Relaxed surfaces of BCdZn2As4 (I-42m)

Miller indices refer to the conventional cell with roughly a = 5.5 Å, c = 10.8 Å. A slab's termination, or an adsorbate's site, needn't be the most stable one. Unless it was free, the lattice is the bulk crystal's, which may come from another functional.

A (112) slab (16 As, 4 B, 4 Cd and 8 Zn atoms), relaxed in r2SCAN+rVV10 with the first 16 atoms held:
32
Lattice="6.566 0 0 0 7.9173 0 0 0 24.96" pbc="T T F"
As 2.41 3.959 10.348
As 5.564 1.624 10.696
As 5.564 6.293 10.696
As 1.981 0 10.915
B 0 0 11.453
Zn 3.283 1.979 11.453
Cd 0 3.959 11.453
Zn 3.283 5.938 11.453
As 0.023 0 13.507
As 3.177 2.335 13.854
As 3.177 5.583 13.854
As 6.161 3.959 14.073
Cd 4.179 0 14.612
Zn 0.896 1.979 14.612
B 4.179 3.959 14.612
Zn 0.896 5.938 14.612
As 3.377 0 6.442
Zn 4.142 1.879 7.64
Zn 4.142 6.038 7.64
As 2.807 3.959 7.953
Cd 1.527 0 8.217
As 6.442 2.132 8.467
As 6.442 5.786 8.467
B 0.882 3.959 8.71
As 4.464 3.959 16.623
As 0.949 1.672 17.085
As 0.949 6.246 17.085
Zn 5.188 1.835 17.24
Zn 5.188 6.082 17.24
B 1.953 0 17.31
Cd 1.968 3.959 17.339
As 3.871 0 17.655
